Relaxed structures: Cmc21 Sr2Nb2O7(010) on Pnma SrZrO3(010)

3 cells of Sr2Nb2O7(010) on 2 of SrZrO3(010), with [001] along [001]; the film is strained by +1.2% and −1.9% in the plane and +0.6% along its normal. The learned potential PET-MAD placed the film on the substrate, for up to three pairs of terminations. DFT then relaxed up to 6 Å on each side of the interface, with the rest of the substrate held and the rest of the film rigid, and the same atoms of each slab alone.

The interface (24 Nb, 144 O, 44 Sr and 20 Zr atoms), relaxed in r2SCAN+rVV10:
232
Lattice="5.782 0 0 0 11.6516 0 0 0 60.48" pbc="T T F"
O 3.272 2.736 7.51
O 5.402 5.648 7.509
O 3.272 8.562 7.51
O 5.402 11.474 7.509
Sr 3.007 0.238 7.653
Sr 5.671 3.154 7.658
Sr 3.007 6.064 7.653
Sr 5.671 8.98 7.658
O 1.163 1.737 9.256
O 1.73 4.651 9.255
O 1.163 7.563 9.256
O 1.73 10.476 9.255
Zr 0.014 0.02 9.509
Zr 2.879 2.931 9.51
Zr 0.014 5.846 9.509
Zr 2.879 8.757 9.51
O 4.058 1.171 9.81
O 4.616 4.085 9.811
O 4.058 6.997 9.81
O 4.616 9.91 9.811
O 0.414 0.118 11.606
Sr 5.761 2.729 11.621
O 2.478 3.032 11.606
Sr 2.914 5.641 11.62
O 0.414 5.944 11.606
Sr 5.761 8.555 11.621
O 2.478 8.858 11.606
Sr 2.914 11.466 11.62
O 4.118 1.238 13.331
O 4.555 4.151 13.331
O 4.118 7.064 13.331
O 4.555 9.977 13.331
Zr 0 0 13.644
Zr 2.891 2.913 13.644
Zr 0 5.826 13.644
Zr 2.891 8.739 13.644
O 1.227 1.675 13.957
O 1.664 4.588 13.957
O 1.227 7.5 13.957
O 1.664 10.413 13.957
Sr 2.855 0.178 15.695
O 3.312 2.806 15.695
Sr 0.036 3.091 15.695
O 5.361 5.718 15.695
Sr 2.855 6.004 15.695
O 3.312 8.631 15.695
Sr 0.036 8.917 15.695
O 5.361 11.544 15.695
O 1.227 1.675 17.433
O 1.664 4.588 17.433
O 1.227 7.5 17.433
O 1.664 10.413 17.433
Zr 0 0 17.746
Zr 2.891 2.913 17.746
Zr 0 5.826 17.746
Zr 2.891 8.739 17.746
O 4.118 1.238 18.059
O 4.555 4.151 18.059
O 4.118 7.064 18.059
O 4.555 9.977 18.059
O 0.42 0.107 19.797
Sr 5.746 2.735 19.797
O 2.47 3.02 19.797
Sr 2.927 5.648 19.797
O 0.42 5.933 19.797
Sr 5.746 8.561 19.797
O 2.47 8.846 19.797
Sr 2.927 11.474 19.797
O 4.131 1.258 21.533
O 4.534 4.176 21.525
O 4.133 7.078 21.511
O 4.53 9.99 21.493
Zr 2.881 2.91 21.849
Zr 2.887 8.722 21.845
Zr 0.018 11.627 21.788
Zr 5.771 5.824 21.853
O 1.67 10.408 22.125
O 1.237 1.664 22.16
O 1.628 4.579 22.182
O 1.226 7.487 22.172
O 5.345 11.506 23.797
Sr 2.885 0.136 23.884
O 3.312 2.92 23.905
Sr 0.033 3.107 23.945
O 3.309 8.611 23.904
O 5.334 5.778 23.971
Sr 2.809 5.928 24.002
Sr 0.024 8.779 23.997
O 1.36 1.535 25.423
O 1.537 10.296 25.481
O 1.5 4.424 25.63
O 1.38 7.337 25.645
Zr 0.024 0.032 25.666
Zr 2.883 2.899 25.905
Zr 2.895 8.786 25.905
O 4.195 1.25 26.01
Zr 5.751 5.837 25.999
O 4.431 10.168 26.096
O 4.456 4.17 26.324
O 4.286 7.28 26.343
O 2.634 2.184 28.105
O 2.595 9.326 28.081
Sr 3.825 11.53 28.102
O 0.067 5.795 28.281
O 2.891 5.615 28.397
O 5.691 1.498 28.588
O 5.622 9.808 28.733
Sr 4.468 3.756 28.811
Sr 4.283 7.652 28.838
Nb 1.423 1.807 29.498
Nb 1.484 5.704 29.484
Nb 1.417 9.611 29.538
O 1.221 3.758 29.839
O 1.933 11.534 29.802
O 1.506 7.642 29.889
O 3.363 2.081 30.888
O 3.39 9.404 30.882
O 3.339 5.622 30.956
O 0.507 1.746 31.394
O 0.474 5.722 31.383
O 0.536 9.634 31.43
Nb 4.527 1.841 32.29
Nb 4.559 5.693 32.339
Nb 4.53 9.577 32.298
Sr 1.643 3.76 32.489
Sr 1.645 7.646 32.516
O 4.628 11.533 32.534
O 4.806 3.756 32.641
O 4.757 7.639 32.61
Sr 1.644 11.535 32.568
O 3.127 1.812 33.665
O 3.127 5.696 33.665
O 3.127 9.579 33.665
O 0.231 1.819 34.123
O 0.231 5.703 34.123
O 0.231 9.587 34.123
O 1.833 3.765 35.192
Sr 4.521 3.768 35.245
O 1.833 7.648 35.192
Sr 4.521 7.652 35.245
O 1.833 11.532 35.192
Sr 4.521 11.536 35.245
Nb 1.63 1.84 35.488
Nb 1.63 5.724 35.488
Nb 1.63 9.608 35.488
O 3.404 1.813 36.382
O 3.404 5.697 36.382
O 3.404 9.581 36.382
O 0.498 1.806 36.914
O 0.498 5.69 36.914
O 0.498 9.574 36.914
O 4.586 3.761 37.912
O 4.586 7.644 37.912
O 4.586 11.528 37.912
Nb 4.328 1.826 38.243
Nb 4.328 5.71 38.243
Nb 4.328 9.594 38.243
O 2.813 1.821 39.245
O 2.813 5.705 39.245
O 2.813 9.589 39.245
Sr 1.224 3.772 39.428
Sr 1.224 7.656 39.428
Sr 1.224 11.54 39.428
O 5.53 1.822 39.675
O 5.53 5.706 39.675
O 5.53 9.59 39.675
O 2.642 3.763 41.517
O 2.642 7.647 41.517
O 2.642 11.531 41.517
Sr 4.119 1.826 41.762
Sr 4.119 5.71 41.762
Sr 4.119 9.593 41.762
O 5.708 3.758 41.945
O 5.708 7.641 41.945
O 5.708 11.525 41.945
Nb 1.44 3.76 42.948
Nb 1.44 7.643 42.948
Nb 1.44 11.527 42.948
O 1.69 1.816 43.277
O 1.69 5.7 43.277
O 1.69 9.584 43.277
O 3.384 3.753 44.28
O 3.384 7.637 44.28
O 3.384 11.521 44.28
O 0.513 3.754 44.81
O 0.513 7.638 44.81
O 0.513 11.522 44.81
Nb 4.522 3.786 45.704
Nb 4.522 7.67 45.704
Nb 4.522 11.553 45.704
Sr 1.633 1.823 45.944
Sr 1.633 5.707 45.944
Sr 1.633 9.591 45.944
O 4.722 1.824 45.997
O 4.722 5.708 45.997
O 4.722 9.591 45.997
O 3.127 3.754 47.072
O 3.127 7.638 47.072
O 3.127 11.521 47.072
O 0.231 3.761 47.53
O 0.231 7.645 47.53
O 0.231 11.529 47.53
O 1.837 1.819 48.593
O 1.837 5.703 48.593
O 1.837 9.587 48.593
Sr 4.533 1.825 48.673
Sr 4.533 5.709 48.673
Sr 4.533 9.593 48.673
Nb 1.658 3.764 48.88
Nb 1.658 7.648 48.88
Nb 1.658 11.531 48.88
O 3.408 3.764 49.778
O 3.408 7.648 49.778
O 3.408 11.532 49.778
O 0.542 3.761 50.334
O 0.542 7.644 50.334
O 0.542 11.528 50.334
O 4.489 1.824 51.324
O 4.489 5.708 51.324
O 4.489 9.592 51.324
Nb 4.225 3.766 51.737
Nb 4.225 7.65 51.737
Nb 4.225 11.534 51.737
Sr 1.127 1.827 52.323
Sr 1.127 5.71 52.323
Sr 1.127 9.594 52.323
O 2.656 3.765 52.628
O 2.656 7.649 52.628
O 2.656 11.533 52.628
O 5.528 3.764 53.013
O 5.528 7.648 53.013
O 5.528 11.532 53.013

The strained slab of Cmc21 Sr2Nb2O7(010) alone (24 Nb, 84 O and 24 Sr atoms), relaxed in r2SCAN+rVV10:
132
Lattice="5.782 0 0 0 11.6516 0 0 0 38.4" pbc="T T F"
O 2.663 1.813 6.784
O 2.662 5.698 6.784
O 2.663 9.581 6.785
O 5.581 1.814 7.175
O 5.581 5.698 7.175
O 5.581 9.581 7.175
Sr 4.048 3.756 7.458
Sr 4.048 7.64 7.46
Sr 4.048 11.523 7.46
Nb 1.367 1.814 8.067
Nb 1.367 5.698 8.067
Nb 1.367 9.582 8.067
O 1.618 3.755 8.481
O 1.619 7.639 8.482
O 1.618 11.523 8.481
O 3.421 1.813 9.476
O 3.421 5.697 9.476
O 3.421 9.582 9.476
O 0.511 1.813 10.018
O 0.511 5.697 10.018
O 0.511 9.58 10.018
Nb 4.555 1.813 10.922
Nb 4.554 5.697 10.922
Nb 4.555 9.581 10.922
Sr 1.648 3.757 11.124
Sr 1.648 7.641 11.124
Sr 1.648 11.525 11.124
O 4.735 3.754 11.204
O 4.734 7.638 11.204
O 4.735 11.522 11.205
O 3.128 1.806 12.269
O 3.128 5.69 12.269
O 3.128 9.574 12.269
O 0.233 1.814 12.727
O 0.233 5.698 12.727
O 0.233 9.582 12.727
O 1.835 3.759 13.796
Sr 4.523 3.762 13.849
O 1.835 7.643 13.796
Sr 4.523 7.646 13.849
O 1.835 11.527 13.796
Sr 4.523 11.53 13.849
Nb 1.632 1.835 14.091
Nb 1.632 5.718 14.091
Nb 1.632 9.602 14.091
O 3.406 1.808 14.986
O 3.406 5.691 14.986
O 3.406 9.575 14.986
O 0.5 1.801 15.518
O 0.5 5.684 15.518
O 0.5 9.568 15.518
O 4.588 3.755 16.516
O 4.588 7.639 16.516
O 4.588 11.523 16.516
Nb 4.33 1.821 16.846
Nb 4.33 5.705 16.846
Nb 4.33 9.588 16.846
O 2.815 1.816 17.849
O 2.815 5.7 17.849
O 2.815 9.584 17.849
Sr 1.226 3.767 18.032
Sr 1.226 7.65 18.032
Sr 1.226 11.534 18.032
O 5.532 1.817 18.278
O 5.532 5.7 18.278
O 5.532 9.584 18.278
O 2.644 3.758 20.121
O 2.644 7.641 20.121
O 2.644 11.525 20.121
Sr 4.121 1.82 20.366
Sr 4.121 5.704 20.366
Sr 4.121 9.588 20.366
O 5.71 3.752 20.548
O 5.71 7.636 20.548
O 5.71 11.52 20.548
Nb 1.442 3.754 21.552
Nb 1.442 7.638 21.552
Nb 1.442 11.522 21.552
O 1.692 1.81 21.881
O 1.692 5.694 21.881
O 1.692 9.578 21.881
O 3.386 3.748 22.884
O 3.386 7.631 22.884
O 3.386 11.515 22.884
O 0.515 3.748 23.414
O 0.515 7.632 23.414
O 0.515 11.516 23.414
Nb 4.524 3.78 24.308
Nb 4.524 7.664 24.308
Nb 4.524 11.548 24.308
Sr 1.635 1.817 24.547
Sr 1.635 5.701 24.547
Sr 1.635 9.585 24.547
O 4.724 1.818 24.6
O 4.724 5.702 24.6
O 4.724 9.586 24.6
O 3.128 3.748 25.675
O 3.128 7.632 25.675
O 3.128 11.516 25.675
O 0.233 3.756 26.134
O 0.233 7.64 26.134
O 0.233 11.524 26.134
O 1.839 1.814 27.197
O 1.839 5.698 27.197
O 1.839 9.582 27.197
Sr 4.535 1.82 27.276
Sr 4.535 5.703 27.276
Sr 4.535 9.587 27.276
Nb 1.66 3.758 27.484
Nb 1.66 7.642 27.484
Nb 1.66 11.526 27.484
O 3.41 3.759 28.381
O 3.41 7.643 28.381
O 3.41 11.527 28.381
O 0.544 3.755 28.938
O 0.544 7.639 28.938
O 0.544 11.523 28.938
O 4.491 1.819 29.928
O 4.491 5.702 29.928
O 4.491 9.586 29.928
Nb 4.227 3.76 30.341
Nb 4.227 7.644 30.341
Nb 4.227 11.528 30.341
Sr 1.129 1.821 30.927
Sr 1.129 5.705 30.927
Sr 1.129 9.589 30.927
O 2.658 3.759 31.232
O 2.658 7.643 31.232
O 2.658 11.527 31.232
O 5.53 3.758 31.617
O 5.53 7.642 31.617
O 5.53 11.526 31.617

The interface (24 Nb, 144 O, 44 Sr and 20 Zr atoms), relaxed in r2SCAN+rVV10:
232
Lattice="5.782 0 0 0 11.6516 0 0 0 60.48" pbc="T T F"
O 4.189 1.306 7.45
O 4.484 4.22 7.445
O 4.189 7.132 7.45
O 4.484 10.046 7.445
Zr 5.714 0.023 7.723
Zr 2.957 2.938 7.722
Zr 5.714 5.849 7.723
Zr 2.957 8.763 7.722
O 1.35 1.535 7.945
O 1.542 4.449 7.947
O 1.35 7.361 7.945
O 1.542 10.275 7.947
Sr 2.829 0.134 9.566
Sr 0.061 3.045 9.564
Sr 2.829 5.96 9.566
Sr 0.061 8.871 9.564
O 3.302 2.832 9.676
O 5.373 5.742 9.676
O 3.302 8.658 9.676
O 5.373 11.568 9.676
O 1.225 1.672 11.403
O 1.665 4.585 11.404
O 1.225 7.497 11.403
O 1.665 10.411 11.404
Zr 2.884 2.901 11.734
Zr 0.005 5.813 11.735
Zr 2.884 8.727 11.734
Zr 0.005 11.639 11.735
O 4.118 1.238 12.033
O 4.555 4.151 12.033
O 4.118 7.064 12.033
O 4.555 9.977 12.033
O 0.42 0.107 13.771
Sr 5.746 2.735 13.771
O 2.47 3.02 13.771
Sr 2.927 5.648 13.771
O 0.42 5.933 13.771
Sr 5.746 8.561 13.771
O 2.47 8.846 13.771
Sr 2.927 11.474 13.771
O 4.118 1.238 15.509
O 4.555 4.151 15.509
O 4.118 7.064 15.509
O 4.555 9.977 15.509
Zr 0 0 15.822
Zr 2.891 2.913 15.822
Zr 0 5.826 15.822
Zr 2.891 8.739 15.822
O 1.227 1.675 16.135
O 1.664 4.588 16.135
O 1.227 7.5 16.135
O 1.664 10.413 16.135
Sr 2.855 0.178 17.872
O 3.312 2.806 17.872
Sr 0.036 3.091 17.872
O 5.361 5.718 17.872
Sr 2.855 6.004 17.872
O 3.312 8.631 17.872
Sr 0.036 8.917 17.872
O 5.361 11.544 17.872
O 1.227 1.675 19.61
O 1.664 4.588 19.61
O 1.227 7.5 19.61
O 1.664 10.413 19.61
Zr 0 0 19.923
Zr 2.891 2.913 19.923
Zr 0 5.826 19.923
Zr 2.891 8.739 19.923
O 4.118 1.238 20.236
O 4.555 4.151 20.236
O 4.118 7.064 20.236
O 4.555 9.977 20.236
O 0.434 0.16 21.93
Sr 5.762 8.56 21.933
O 2.457 8.758 21.942
Sr 2.898 11.459 21.894
Sr 5.756 2.739 21.956
O 2.482 3.077 22.003
Sr 2.91 5.664 21.967
O 0.39 5.915 22.011
O 4.056 1.199 23.614
O 4.51 9.984 23.57
O 4.6 4.104 23.796
O 4.117 7.071 23.796
Zr 5.736 0.028 24.012
Zr 2.9 8.774 23.989
Zr 2.917 2.9 24.093
Zr 5.754 5.829 24.108
O 1.577 10.356 24.124
O 1.2 1.687 24.361
O 1.277 7.451 24.378
O 1.674 4.576 24.494
Sr 2.891 0.05 25.688
Sr 5.781 8.904 25.854
O 5.318 11.323 25.946
Sr 0.049 3.242 25.986
Sr 2.816 6.175 26.005
O 3.276 8.977 26.034
O 3.455 2.51 26.071
O 5.25 5.769 26.128
O 2.325 0.048 28.105
O 2.495 4.284 28.267
O 2.536 7.459 28.315
Sr 3.745 9.728 28.39
Sr 3.74 2.019 28.459
O 5.524 3.692 28.544
O 5.547 8.057 28.471
O 5.327 0.065 28.843
Sr 4.308 5.857 28.986
Nb 1.224 7.822 29.549
Nb 1.171 0.054 29.579
Nb 1.241 3.944 29.562
O 1.59 2.009 29.886
O 0.927 5.879 29.926
O 1.592 9.745 29.87
O 3.131 0.053 30.945
O 3.154 4.163 30.947
O 3.14 7.595 30.965
O 0.271 7.891 31.433
O 0.31 0.047 31.485
O 0.28 3.872 31.456
Nb 4.295 0.052 32.332
Nb 4.325 3.952 32.366
Nb 4.32 7.807 32.365
Sr 1.422 5.886 32.55
Sr 1.421 1.978 32.595
O 4.457 2.003 32.616
Sr 1.423 9.778 32.592
O 4.456 9.753 32.621
O 4.601 5.879 32.691
O 2.902 0.047 33.713
O 2.902 3.931 33.713
O 2.902 7.815 33.713
O 0.006 0.055 34.171
O 0.006 3.939 34.171
O 0.006 7.823 34.171
O 1.608 2 35.24
O 1.608 5.884 35.24
O 1.608 9.768 35.24
Sr 4.297 2.003 35.293
Sr 4.297 5.887 35.293
Sr 4.297 9.771 35.293
Nb 1.405 0.076 35.535
Nb 1.405 3.96 35.535
Nb 1.405 7.843 35.535
O 3.179 0.049 36.429
O 3.179 3.933 36.429
O 3.179 7.816 36.429
O 0.273 0.042 36.962
O 0.273 3.926 36.962
O 0.273 7.809 36.962
O 4.361 1.996 37.96
O 4.361 5.88 37.96
O 4.361 9.764 37.96
Nb 4.103 0.062 38.29
Nb 4.103 3.946 38.29
Nb 4.103 7.83 38.29
O 2.589 0.057 39.292
O 2.589 3.941 39.292
O 2.589 7.825 39.292
Sr 1 2.008 39.476
Sr 1 5.892 39.476
Sr 1 9.775 39.476
O 5.305 0.058 39.722
O 5.305 3.942 39.722
O 5.305 7.825 39.722
O 2.417 1.999 41.564
O 2.417 5.883 41.564
O 2.417 9.767 41.564
Sr 3.894 0.061 41.81
Sr 3.894 3.945 41.81
Sr 3.894 7.829 41.81
O 5.483 1.993 41.992
O 5.483 5.877 41.992
O 5.483 9.761 41.992
Nb 1.215 1.995 42.995
Nb 1.215 5.879 42.995
Nb 1.215 9.763 42.995
O 1.466 0.051 43.325
O 1.466 3.935 43.325
O 1.466 7.819 43.325
O 3.159 1.989 44.328
O 3.159 5.873 44.328
O 3.159 9.757 44.328
O 0.288 1.989 44.858
O 0.288 5.873 44.858
O 0.288 9.757 44.858
Nb 4.297 2.021 45.752
Nb 4.297 5.905 45.752
Nb 4.297 9.789 45.752
Sr 1.409 0.059 45.991
O 4.497 0.059 46.044
Sr 1.409 3.942 45.991
O 4.497 3.943 46.044
Sr 1.409 7.826 45.991
O 4.497 7.827 46.044
O 2.902 1.989 47.119
O 2.902 5.873 47.119
O 2.902 9.757 47.119
O 0.006 1.997 47.577
O 0.006 5.881 47.577
O 0.006 9.765 47.577
O 1.613 0.055 48.641
O 1.613 3.939 48.641
O 1.613 7.823 48.641
Sr 4.308 0.061 48.72
Sr 4.308 3.945 48.72
Sr 4.308 7.829 48.72
Nb 1.433 1.999 48.928
Nb 1.433 5.883 48.928
Nb 1.433 9.767 48.928
O 3.183 2 49.825
O 3.183 5.884 49.825
O 3.183 9.768 49.825
O 0.318 1.996 50.381
O 0.318 5.88 50.381
O 0.318 9.764 50.381
O 4.264 0.06 51.372
O 4.264 3.944 51.372
O 4.264 7.827 51.372
Nb 4 2.002 51.785
Nb 4 5.885 51.785
Nb 4 9.769 51.785
Sr 0.902 0.062 52.371
Sr 0.902 3.946 52.371
Sr 0.902 7.83 52.371
O 2.432 2.001 52.675
O 2.432 5.884 52.675
O 2.432 9.768 52.675
O 5.304 1.999 53.06
O 5.304 5.883 53.06
O 5.304 9.767 53.06
